Relaxed point defects in Ta2O5 (C2/c)

Each is one defect in a periodic cell, named by the atoms that it adds and removes. Nearby atoms may have rearranged, and its site needn't be the most stable one. Unless it was free, the lattice is the bulk crystal's, which may come from another functional.

Ta in place of one O atom (O49Ta21, charge +1), loosely relaxed in r2SCAN:
70
Lattice="6.4097 -7.3009 0.0265 -7.7529 -2.4336 5.3422 -5.0666 -7.3009 -5.3952" pbc="T T T"
Ta -4.791 -8.331 -4.409
Ta -0.668 -13.487 -4.094
Ta -3.597 -11.185 -3.936
Ta -3.711 -6.025 -3.776
O -1.786 -14.957 -3.363
O -1.825 -10.124 -3.394
O -4.323 -9.534 -2.875
O 1.97 -11.821 -2.773
O -0.721 -12.468 -2.569
O -7.171 -9.97 -2.581
O -0.782 -7.551 -2.52
O -3.272 -11.871 -2.031
O 3.127 -9.368 -1.982
O -3.206 -6.787 -1.871
O -6.096 -12.667 -1.355
Ta -1.481 -10.955 -1.448
Ta -7.884 -8.508 -1.435
Ta -4.322 -8.322 -1.361
Ta -1.378 -5.969 -1.428
O 0.285 -10.191 -1.327
Ta 2.151 -6.102 -1.286
O 0.408 -5.314 -1.328
Ta -4.355 -13.465 -1.193
Ta 2.053 -10.868 -1.205
O -6.155 -7.777 -1.238
O -2.468 -14.257 -0.684
O -8.912 -11.884 -0.721
O -2.466 -9.356 -0.749
O 3.964 -6.954 -0.702
O -2.415 -4.428 -0.679
O -4.975 -9.961 -0.251
O 1.442 -7.6 -0.179
O -4.982 -14.893 -0.127
O -4.946 -5.109 -0.14
O 1.379 -2.71 -0.046
O -7.803 -14.42 0.119
O -1.448 -11.891 0.132
O -8.019 -9.509 0.121
O -1.391 -6.985 0.147
O -1.414 -2.02 0.202
O -3.953 -7.629 0.623
O 2.469 -5.286 0.644
O -3.954 -12.494 0.66
O -10.54 -10.18 0.739
O -3.944 -2.756 0.694
Ta -2.079 -8.505 1.145
Ta -8.522 -6.108 1.21
O -6.765 -11.655 1.287
Ta -8.542 -10.99 1.288
Ta -4.99 -10.913 1.286
O -0.34 -9.255 1.348
O -6.749 -6.824 1.293
O -0.371 -4.379 1.344
Ta -2.167 -3.699 1.269
Ta 1.419 -8.488 1.429
Ta -4.984 -6.142 1.389
O -3.114 -10.072 1.96
O -9.48 -7.624 1.994
O -3.139 -5.2 2.018
O -5.629 -9.46 2.461
O 0.765 -7.029 2.545
O -5.693 -4.623 2.493
O -2.123 -7.584 2.774
O -8.495 -5.132 2.795
O -4.617 -6.961 3.326
O -4.659 -2.118 3.346
Ta -2.868 -10.938 3.791
Ta -2.759 -6.155 3.935
Ta -5.521 -3.708 4.043
O -7.422 -3.024 4.221

Ta in place of one O atom (O49Ta21, charge +3), loosely relaxed in r2SCAN:
70
Lattice="6.4097 -7.3009 0.0265 -7.7529 -2.4336 5.3422 -5.0666 -7.3009 -5.3952" pbc="T T T"
Ta -0.851 -13.474 -4.279
Ta -3.543 -6.055 -4.061
Ta -3.589 -10.944 -3.998
O -5.427 -6.641 -3.812
O -1.773 -14.974 -3.386
O -1.753 -10.136 -3.374
O -4.25 -9.43 -2.879
O 2.174 -11.832 -2.793
O -0.813 -12.566 -2.481
O -7.091 -9.976 -2.495
O -0.947 -7.62 -2.519
O 3.175 -9.329 -2.085
O -3.271 -11.803 -2.009
O -3.551 -6.82 -1.902
Ta -5.438 -5.681 -1.691
O -6.114 -12.636 -1.383
Ta -1.518 -10.932 -1.42
Ta -7.904 -8.513 -1.437
Ta -1.442 -6.102 -1.409
O 0.298 -5.371 -1.356
Ta -4.351 -13.308 -1.279
O -6.058 -7.68 -1.348
Ta 2.08 -6.059 -1.307
O 0.409 -10.744 -1.214
Ta -4.292 -8.637 -1.23
Ta 2.361 -10.772 -1.045
O -2.48 -14.266 -0.686
O -8.883 -11.802 -0.714
O -2.454 -9.352 -0.708
O 3.974 -6.961 -0.682
O -2.446 -4.533 -0.626
O -5.02 -14.876 -0.247
O -5.026 -10.059 -0.212
O 1.473 -7.614 -0.173
O 1.455 -2.731 -0.196
O -7.868 -14.315 0.146
O -1.506 -2.182 0.114
O -1.554 -11.899 0.152
O -7.86 -9.446 0.158
O -1.463 -7.034 0.162
O -10.4 -10.08 0.624
O -4.003 -12.542 0.659
O -3.968 -7.646 0.702
O 2.455 -5.243 0.71
O -3.971 -2.815 0.78
Ta -8.538 -10.978 1.203
Ta -8.532 -6.123 1.215
O -0.341 -9.244 1.338
Ta -2.113 -8.525 1.308
O -6.74 -6.757 1.273
Ta -4.957 -6.06 1.285
O -6.787 -11.687 1.378
Ta -5.008 -10.995 1.424
O -0.288 -4.374 1.375
Ta -2.04 -3.666 1.353
Ta 1.403 -8.468 1.46
O -3.131 -10.08 1.973
O -9.577 -7.684 1.961
O -3.125 -5.205 1.969
O -5.623 -4.562 2.406
O -5.671 -9.453 2.474
O 0.768 -6.995 2.536
O -8.504 -5.171 2.81
O -2.103 -7.578 2.873
O -4.636 -6.972 3.396
O -4.599 -2.08 3.377
Ta -2.714 -10.968 3.889
Ta -2.829 -6.089 3.94
Ta -5.626 -3.672 4.027
O -0.981 -10.214 4.053

Ta in place of one O atom (O49Ta21, charge +5), loosely relaxed in r2SCAN:
70
Lattice="6.4097 -7.3009 0.0265 -7.7529 -2.4336 5.3422 -5.0666 -7.3009 -5.3952" pbc="T T T"
Ta -0.8 -13.479 -4.262
O -5.437 -6.838 -4.11
Ta -3.647 -11.018 -4.021
Ta -3.656 -6.165 -3.918
O -1.798 -14.984 -3.415
O -1.761 -10.077 -3.44
O -4.271 -9.491 -2.87
O -0.794 -12.482 -2.595
O -7.046 -9.978 -2.557
O -0.744 -7.611 -2.528
O -4.633 -5.05 -2.32
O 3.133 -9.465 -2.092
O -3.249 -11.798 -2.04
O -3.21 -7.053 -2.019
Ta -1.578 -10.728 -1.606
Ta -7.959 -8.601 -1.538
O -6.063 -7.593 -1.434
Ta -1.441 -6.145 -1.413
O 0.306 -5.338 -1.445
Ta -4.246 -13.389 -1.263
O -5.994 -12.598 -1.304
Ta -4.287 -8.556 -1.301
Ta 2.024 -6.116 -1.254
Ta 2.264 -10.884 -1.151
O 0.32 -10.567 -1.223
Ta -6.259 -5.701 -0.932
O -2.4 -14.272 -0.723
O -8.856 -11.784 -0.722
O -2.472 -9.344 -0.658
O 3.939 -6.969 -0.706
O -2.521 -4.59 -0.63
O -5.003 -9.973 -0.201
O 1.395 -7.622 -0.183
O 1.423 -2.727 -0.184
O -1.356 -12.013 -0.095
O -4.955 -14.764 -0.013
O -7.811 -9.397 0.131
O -1.479 -2.188 0.064
O -7.844 -14.312 0.156
O -1.405 -7.025 0.191
O -10.381 -10.045 0.639
O -3.951 -7.577 0.645
O -3.813 -12.456 0.658
O 2.433 -5.249 0.659
O -3.997 -2.841 0.689
O -6.588 -6.549 0.937
Ta -8.462 -10.902 1.172
Ta -8.596 -6.113 1.249
Ta -2.036 -3.618 1.24
O -6.736 -11.696 1.305
Ta -2.111 -8.48 1.321
O -0.329 -4.429 1.3
Ta -4.982 -10.932 1.389
O -0.37 -9.252 1.365
Ta 1.386 -8.535 1.425
Ta -4.76 -6.105 1.662
O -3.132 -10.064 1.993
O -9.634 -7.57 2.035
O -3.086 -5.167 2.025
O -5.641 -9.471 2.484
O -5.63 -4.531 2.472
O 0.762 -7.06 2.572
O -8.423 -5.096 2.747
O -2.147 -7.512 2.88
O -4.688 -6.949 3.394
O -4.6 -2.095 3.356
Ta -2.718 -10.892 3.872
O -0.996 -10.173 4.041
Ta -2.665 -6.002 4.036
Ta -5.663 -3.679 4.103

Ta in place of one O atom (O49Ta21, charge +7), relaxed in r2SCAN:
70
Lattice="6.4097 -7.3009 0.0265 -7.7529 -2.4336 5.3422 -5.0666 -7.3009 -5.3952" pbc="T T T"
Ta -0.773 -13.483 -4.323
O -5.366 -6.687 -4.067
Ta -3.505 -6.304 -4.119
Ta -3.566 -10.996 -4.031
O -1.719 -10.116 -3.472
O -1.764 -14.961 -3.411
O -4.22 -9.453 -2.931
O -7.062 -10.1 -2.597
O -0.873 -7.599 -2.602
O -0.665 -12.483 -2.545
O -3.172 -11.773 -2.058
O 3.137 -9.439 -2.071
O -3.388 -6.863 -2.112
Ta -1.495 -10.669 -1.585
Ta -7.977 -8.766 -1.616
O 0.4 -10.319 -1.468
O -6.115 -7.778 -1.474
Ta -1.508 -6.136 -1.459
O 0.256 -5.348 -1.487
Ta -4.261 -13.27 -1.255
O -5.997 -12.572 -1.343
Ta -4.28 -8.554 -1.34
Ta 1.981 -6.07 -1.269
Ta 2.205 -10.687 -0.969
Ta -6.656 -5.994 -0.911
O -2.157 -14.207 -0.765
O -8.842 -11.796 -0.787
O -2.445 -9.272 -0.73
O 3.975 -6.957 -0.706
O -2.545 -4.509 -0.713
O -4.994 -5.241 -0.352
O 1.449 -2.809 -0.263
O -4.798 -14.805 -0.154
O -4.955 -10.001 -0.249
O 1.409 -7.589 -0.219
O -1.356 -11.889 -0.041
O -7.827 -14.282 0.148
O -7.833 -9.432 0.108
O -1.465 -2.191 0.097
O -1.47 -6.983 0.155
O -10.351 -10.181 0.52
O -3.82 -12.46 0.643
O -3.974 -7.641 0.615
O 2.485 -5.251 0.637
O -4.007 -2.734 0.71
Ta -8.396 -10.967 1.139
O -6.703 -6.648 1.076
Ta -1.943 -3.73 1.178
O -6.675 -11.704 1.286
O -0.361 -9.209 1.314
Ta -2.118 -8.48 1.295
Ta -8.65 -6.104 1.322
O -0.247 -4.473 1.304
Ta -4.948 -10.871 1.396
Ta 1.334 -8.372 1.464
Ta -4.796 -6.16 1.598
O -3.103 -5.21 1.943
O -3.104 -10.078 1.989
O -9.716 -7.572 1.989
O -5.647 -4.546 2.337
O -5.637 -9.427 2.466
O 0.771 -6.929 2.539
O -8.425 -5.128 2.818
O -2.119 -7.53 2.863
O -4.654 -6.939 3.344
O -4.665 -2.094 3.3
Ta -2.704 -10.903 3.9
Ta -2.672 -6.028 3.988
Ta -5.669 -3.777 3.999
O -0.972 -10.2 4.062

Ta in place of one O atom (O49Ta21, charge -1), loosely relaxed in r2SCAN:
70
Lattice="6.4097 -7.3009 0.0265 -7.7529 -2.4336 5.3422 -5.0666 -7.3009 -5.3952" pbc="T T T"
Ta -4.825 -8.243 -4.605
Ta -0.577 -13.569 -4.189
Ta -3.607 -11.148 -3.941
Ta -3.696 -6.026 -3.772
O -1.759 -14.988 -3.38
O -1.827 -10.102 -3.4
O -4.405 -9.494 -2.945
O 1.976 -11.848 -2.76
O -0.72 -12.49 -2.614
O -7.21 -10.034 -2.51
O -0.768 -7.547 -2.517
O -3.287 -11.846 -2.039
O 3.092 -9.355 -1.955
O -3.212 -6.85 -1.888
Ta -1.435 -11.029 -1.505
O -6.089 -12.67 -1.359
Ta -7.879 -8.487 -1.44
Ta -4.307 -8.391 -1.369
Ta -1.413 -5.994 -1.413
O 0.298 -10.204 -1.343
O -6.123 -7.793 -1.259
Ta 2.087 -6.057 -1.276
O 0.35 -5.275 -1.305
Ta -4.336 -13.45 -1.192
Ta 2.085 -10.848 -1.199
O -2.469 -9.393 -0.769
O -2.451 -14.24 -0.685
O -8.855 -11.891 -0.707
O 3.868 -6.922 -0.696
O -2.462 -4.481 -0.669
O -4.969 -9.98 -0.223
O 1.419 -7.579 -0.16
O -4.948 -14.86 -0.117
O -4.978 -5.106 -0.137
O 1.37 -2.706 -0.079
O -7.781 -14.438 0.091
O -1.445 -11.899 0.121
O -7.981 -9.48 0.131
O -1.413 -7.009 0.144
O -1.464 -2.19 0.247
O -3.963 -7.646 0.616
O 2.431 -5.251 0.635
O -3.954 -12.484 0.677
O -10.474 -10.137 0.728
O -3.978 -2.78 0.717
Ta -2.109 -8.551 1.155
O -6.755 -11.644 1.311
Ta -8.53 -10.975 1.275
Ta -4.963 -10.905 1.349
O -0.339 -9.248 1.324
O -6.76 -6.804 1.332
Ta -8.526 -6.062 1.269
Ta -2.135 -3.702 1.307
Ta 1.423 -8.495 1.438
Ta -4.983 -6.114 1.397
O -0.357 -4.429 1.371
O -3.153 -10.055 1.971
O -9.47 -7.616 2.003
O -3.134 -5.253 2.008
O -5.673 -9.44 2.479
O -5.63 -4.642 2.536
O 0.778 -7.027 2.554
O -2.118 -7.602 2.765
O -8.528 -5.096 2.831
O -4.616 -6.979 3.343
O -4.64 -2.069 3.359
Ta -2.817 -10.854 3.947
Ta -2.76 -6.143 3.923
O -0.94 -10.261 4.016
Ta -5.519 -3.654 4.094

Ta in place of one O atom (O49Ta21, charge -3), loosely relaxed in r2SCAN:
70
Lattice="6.4097 -7.3009 0.0265 -7.7529 -2.4336 5.3422 -5.0666 -7.3009 -5.3952" pbc="T T T"
Ta -0.772 -13.471 -4.233
O -5.401 -6.851 -4.114
Ta -3.732 -10.954 -3.867
Ta -3.643 -6.058 -3.926
O -1.8 -14.983 -3.426
O -1.729 -10.084 -3.395
O 2.065 -12.011 -2.761
O -4.274 -9.453 -2.763
O -0.782 -12.487 -2.624
O -7.27 -10.111 -2.641
O -0.706 -7.565 -2.589
O 3.191 -9.314 -2.076
O -3.2 -6.994 -2.052
O -3.267 -11.813 -2.026
Ta -7.935 -8.705 -1.576
Ta -1.265 -10.848 -1.491
O -6.162 -7.797 -1.548
Ta -1.41 -6.112 -1.465
O 0.396 -9.975 -1.362
O 0.333 -5.287 -1.416
Ta -4.253 -13.341 -1.265
O -6.024 -12.669 -1.331
Ta 2.104 -5.961 -1.275
Ta -4.287 -8.429 -1.134
Ta 1.81 -11.313 -0.959
O -2.349 -14.226 -0.764
O -2.472 -4.585 -0.803
O -8.825 -11.836 -0.729
O -2.439 -9.355 -0.656
O 3.942 -6.938 -0.696
Ta -6.546 -5.891 -0.694
O -4.893 -14.869 -0.164
O 1.406 -7.479 -0.166
O -4.98 -9.912 -0.09
O 1.447 -2.706 -0.098
O -7.826 -9.464 0.09
O -1.367 -7.026 0.135
O -1.488 -2.172 0.137
O -7.789 -14.344 0.163
O -1.502 -11.849 0.201
O -10.342 -10.094 0.631
O -4.009 -2.697 0.616
O -3.952 -12.523 0.681
O -3.826 -7.632 0.736
O 2.448 -5.191 0.697
Ta -2.316 -3.765 1.082
Ta -8.54 -10.99 1.188
O -6.743 -11.679 1.269
O -0.31 -9.269 1.341
Ta -2.086 -8.563 1.255
O -6.643 -6.736 1.278
Ta -8.522 -6.106 1.254
Ta -4.773 -5.93 1.3
O -0.394 -4.33 1.283
Ta 1.413 -8.461 1.38
Ta -4.99 -10.991 1.49
O -9.519 -7.677 1.924
O -3.09 -10.076 1.964
O -2.931 -5.311 2.079
O -5.637 -9.423 2.523
O 0.777 -6.99 2.535
O -5.535 -4.547 2.523
O -8.448 -5.168 2.844
O -2.057 -7.625 2.879
O -4.569 -6.927 3.424
O -4.694 -2.058 3.351
Ta -2.855 -11.011 3.908
O -1.03 -10.25 4.002
Ta -2.743 -6.11 3.955
Ta -5.707 -3.663 4.129

Ta in place of one O atom (O49Ta21, charge +2, atomic moments summing to 0.8 μB), loosely relaxed in r2SCAN:
70
Lattice="6.4097 -7.3009 0.0265 -7.7529 -2.4336 5.3422 -5.0666 -7.3009 -5.3952" pbc="T T T"
Ta -4.812 -8.347 -4.422
Ta -0.696 -13.461 -4.099
Ta -3.587 -11.198 -3.93
Ta -3.685 -5.978 -3.753
O -1.777 -14.953 -3.366
O -1.833 -10.118 -3.387
O -4.356 -9.528 -2.89
O 1.965 -11.827 -2.772
O -0.729 -12.458 -2.566
O -7.18 -9.979 -2.58
O -0.788 -7.543 -2.529
O -3.277 -11.858 -2.028
O 3.129 -9.38 -1.98
O -3.2 -6.787 -1.862
O -6.095 -12.673 -1.354
Ta -1.479 -10.946 -1.442
Ta -7.879 -8.512 -1.439
Ta -4.305 -8.33 -1.352
Ta -1.368 -5.974 -1.409
O 0.294 -10.191 -1.323
O -6.133 -7.781 -1.282
Ta 2.151 -6.113 -1.303
O 0.415 -5.311 -1.33
Ta -4.351 -13.46 -1.197
Ta 2.053 -10.862 -1.174
O -2.464 -14.257 -0.688
O -8.926 -11.878 -0.718
O -2.466 -9.353 -0.747
O 3.967 -6.961 -0.712
O -2.411 -4.43 -0.677
O -4.973 -9.963 -0.258
O 1.447 -7.599 -0.183
O -4.969 -14.894 -0.114
O -4.943 -5.112 -0.139
O 1.368 -2.689 -0.018
O -7.803 -14.411 0.122
O -1.45 -11.885 0.137
O -8.029 -9.505 0.118
O -1.384 -6.986 0.16
O -1.39 -2.021 0.22
O -3.953 -7.64 0.621
O 2.484 -5.291 0.645
O -3.954 -12.496 0.656
O -10.584 -10.163 0.74
O -3.934 -2.755 0.688
Ta -2.072 -8.507 1.158
Ta -8.513 -6.104 1.202
O -6.771 -11.658 1.288
Ta -8.539 -10.993 1.286
Ta -4.993 -10.92 1.275
O -6.75 -6.835 1.283
O -0.361 -4.386 1.343
Ta -2.161 -3.715 1.275
O -0.334 -9.258 1.351
Ta 1.42 -8.482 1.428
Ta -4.984 -6.154 1.39
O -3.112 -10.079 1.961
O -9.505 -7.619 1.998
O -3.143 -5.207 2.018
O -5.63 -9.466 2.447
O 0.772 -7.023 2.542
O -5.701 -4.63 2.488
O -2.122 -7.587 2.783
O -8.496 -5.139 2.793
O -4.617 -6.964 3.325
O -4.659 -2.116 3.34
Ta -2.878 -10.94 3.776
Ta -2.762 -6.151 3.934
Ta -5.521 -3.704 4.025
O -7.425 -3.039 4.225

Ta in place of one O atom (O49Ta21, charge +4, atomic moments summing to 0.8 μB), loosely relaxed in r2SCAN:
70
Lattice="6.4097 -7.3009 0.0265 -7.7529 -2.4336 5.3422 -5.0666 -7.3009 -5.3952" pbc="T T T"
Ta -0.796 -13.486 -4.25
O -5.433 -6.846 -4.106
Ta -3.634 -10.993 -4.016
Ta -3.655 -6.163 -3.909
O -1.799 -14.98 -3.417
O -1.777 -10.072 -3.432
O -4.279 -9.48 -2.846
O -0.807 -12.48 -2.612
O -7.062 -9.976 -2.548
O -0.731 -7.607 -2.534
O -4.605 -5.048 -2.326
O 3.128 -9.458 -2.082
O -3.268 -11.81 -2.037
O -3.194 -7.055 -2.011
Ta -1.579 -10.766 -1.588
Ta -7.947 -8.583 -1.516
O -6.097 -7.605 -1.434
Ta -1.43 -6.148 -1.412
O 0.311 -5.328 -1.448
Ta -4.274 -13.385 -1.261
O -6.028 -12.62 -1.321
Ta -4.307 -8.525 -1.281
Ta 2.05 -6.066 -1.279
O 0.323 -10.57 -1.242
Ta 2.266 -10.886 -1.134
Ta -6.24 -5.654 -0.893
O -2.42 -14.264 -0.721
O -8.859 -11.791 -0.724
O -2.47 -9.361 -0.664
O 3.939 -6.961 -0.712
O -2.507 -4.589 -0.627
O -5.005 -9.976 -0.195
O 1.416 -7.592 -0.182
O 1.421 -2.708 -0.177
O -4.966 -14.771 -0.009
O -1.381 -11.986 -0.035
O -7.847 -14.325 0.138
O -7.817 -9.406 0.137
O -1.479 -2.178 0.074
O -1.388 -7.037 0.185
O -10.377 -10.047 0.649
O -3.844 -12.463 0.66
O -3.903 -7.64 0.665
O 2.435 -5.229 0.651
O -3.987 -2.829 0.692
O -6.632 -6.544 0.978
Ta -8.475 -10.917 1.177
O -6.743 -11.707 1.308
O -0.344 -9.269 1.345
Ta -2.095 -8.507 1.312
Ta -8.603 -6.108 1.255
O -0.319 -4.415 1.308
Ta -2.027 -3.616 1.252
Ta -4.993 -10.933 1.392
Ta 1.397 -8.513 1.413
Ta -4.747 -6.079 1.531
O -3.129 -10.08 1.991
O -9.632 -7.58 2.036
O -3.064 -5.172 2
O -5.646 -9.473 2.486
O -5.608 -4.556 2.486
O 0.753 -7.06 2.573
O -8.442 -5.108 2.768
O -2.122 -7.537 2.871
O -4.661 -6.952 3.347
O -4.602 -2.087 3.357
Ta -2.728 -10.892 3.875
O -0.999 -10.179 4.025
Ta -2.71 -6.031 4.005
Ta -5.654 -3.666 4.084

Ta in place of one O atom (O49Ta21, charge +6, atomic moments summing to 0.6 μB), loosely relaxed in r2SCAN:
70
Lattice="6.4097 -7.3009 0.0265 -7.7529 -2.4336 5.3422 -5.0666 -7.3009 -5.3952" pbc="T T T"
Ta -0.8 -13.508 -4.291
O -5.424 -6.816 -4.09
Ta -3.649 -11.035 -4.02
Ta -3.628 -6.176 -3.931
O -1.802 -15.001 -3.43
O -1.744 -10.084 -3.437
O -4.262 -9.486 -2.89
O -0.836 -12.518 -2.583
O -7.056 -9.992 -2.571
O -0.744 -7.601 -2.523
O -4.65 -5.068 -2.219
O 3.153 -9.442 -2.125
O -3.249 -11.781 -2.033
O -3.204 -7.048 -2.036
Ta -1.598 -10.704 -1.596
Ta -7.948 -8.614 -1.544
O -6.07 -7.584 -1.462
Ta -1.451 -6.129 -1.418
O 0.307 -5.341 -1.436
Ta -4.232 -13.389 -1.259
O -5.972 -12.584 -1.29
Ta -4.292 -8.543 -1.33
Ta 2.277 -10.789 -1.172
O 0.322 -10.561 -1.233
Ta 1.988 -6.184 -1.217
Ta -6.258 -5.681 -1.012
O -2.37 -14.259 -0.737
O -8.845 -11.786 -0.713
O -2.485 -9.323 -0.653
O 3.941 -6.983 -0.707
O -2.567 -4.585 -0.634
O -5.016 -9.957 -0.233
O 1.383 -7.693 -0.2
O 1.432 -2.741 -0.182
O -1.331 -11.996 -0.102
O -4.936 -14.759 -0.019
O -1.51 -2.21 0.046
O -7.812 -9.399 0.129
O -7.838 -14.313 0.181
O -1.415 -7.005 0.192
O -3.791 -12.437 0.646
O -10.374 -10.046 0.633
O -3.98 -7.544 0.625
O 2.424 -5.278 0.661
O -4.037 -2.873 0.674
O -6.555 -6.519 0.907
Ta -8.441 -10.906 1.185
Ta -8.584 -6.1 1.23
Ta -2.053 -3.652 1.236
O -6.712 -11.685 1.317
Ta -2.12 -8.452 1.32
O -0.336 -4.436 1.297
Ta -4.963 -10.893 1.359
O -0.39 -9.246 1.382
Ta 1.366 -8.544 1.462
Ta -4.797 -6.186 1.781
O -3.13 -10.052 1.994
O -9.638 -7.55 2.033
O -3.121 -5.189 2.038
O -5.634 -9.447 2.471
O -5.635 -4.548 2.472
O 0.762 -7.046 2.56
O -8.401 -5.091 2.735
O -2.161 -7.499 2.889
O -4.602 -2.102 3.349
O -4.685 -6.977 3.458
Ta -2.685 -10.902 3.867
O -0.977 -10.172 4.064
Ta -2.635 -5.993 4.065
Ta -5.651 -3.697 4.112

Ta in place of one O atom (O49Ta21, charge -2, atomic moments summing to 0.8 μB), loosely relaxed in r2SCAN:
70
Lattice="6.4097 -7.3009 0.0265 -7.7529 -2.4336 5.3422 -5.0666 -7.3009 -5.3952" pbc="T T T"
Ta -4.829 -8.301 -4.634
Ta -0.488 -13.574 -4.192
Ta -3.597 -11.165 -3.936
Ta -3.788 -6.042 -3.806
O -1.764 -14.99 -3.354
O -1.818 -10.112 -3.396
O -4.395 -9.517 -2.941
O 1.992 -11.812 -2.743
O -0.702 -12.497 -2.569
O -7.198 -10.038 -2.504
O -0.78 -7.541 -2.525
O -3.288 -11.851 -2.032
O 3.087 -9.34 -1.957
O -3.241 -6.846 -1.921
Ta -1.407 -11.057 -1.515
O -6.083 -12.659 -1.364
Ta -7.874 -8.478 -1.449
Ta -4.3 -8.403 -1.372
Ta -1.435 -5.983 -1.439
O 0.287 -10.165 -1.317
Ta 2.095 -6.052 -1.255
O 0.344 -5.291 -1.311
Ta -4.342 -13.447 -1.187
Ta 2.077 -10.838 -1.198
O -6.117 -7.797 -1.25
O -2.477 -9.385 -0.769
O -2.454 -14.239 -0.679
O -8.844 -11.887 -0.709
O 3.892 -6.907 -0.7
O -2.473 -4.485 -0.662
O -4.973 -9.981 -0.214
O 1.432 -7.575 -0.151
O -4.96 -14.875 -0.142
O -4.993 -5.098 -0.133
O 1.391 -2.744 -0.092
O -7.757 -14.425 0.075
O -1.459 -11.891 0.135
O -7.984 -9.476 0.127
O -1.427 -7.007 0.118
O -1.475 -2.217 0.23
O -3.968 -7.64 0.611
O 2.453 -5.256 0.644
O -3.967 -12.486 0.683
O -10.468 -10.161 0.737
O -3.978 -2.778 0.735
Ta -2.1 -8.556 1.138
O -6.758 -11.632 1.316
Ta -8.544 -10.968 1.268
O -0.328 -9.228 1.334
O -6.768 -6.804 1.334
Ta -8.539 -6.064 1.274
Ta -2.132 -3.703 1.307
Ta -4.967 -10.901 1.364
Ta -4.99 -6.109 1.398
O -0.351 -4.438 1.366
Ta 1.451 -8.483 1.455
O -3.147 -10.051 1.96
O -9.499 -7.594 2.009
O -3.136 -5.254 1.996
O -5.666 -9.431 2.492
O -5.629 -4.645 2.54
O 0.77 -7.018 2.557
O -2.124 -7.594 2.747
O -8.532 -5.098 2.833
O -4.622 -6.976 3.345
O -4.638 -2.067 3.368
Ta -2.76 -6.141 3.916
Ta -2.817 -10.848 3.95
O -0.938 -10.265 3.993
Ta -5.524 -3.65 4.107
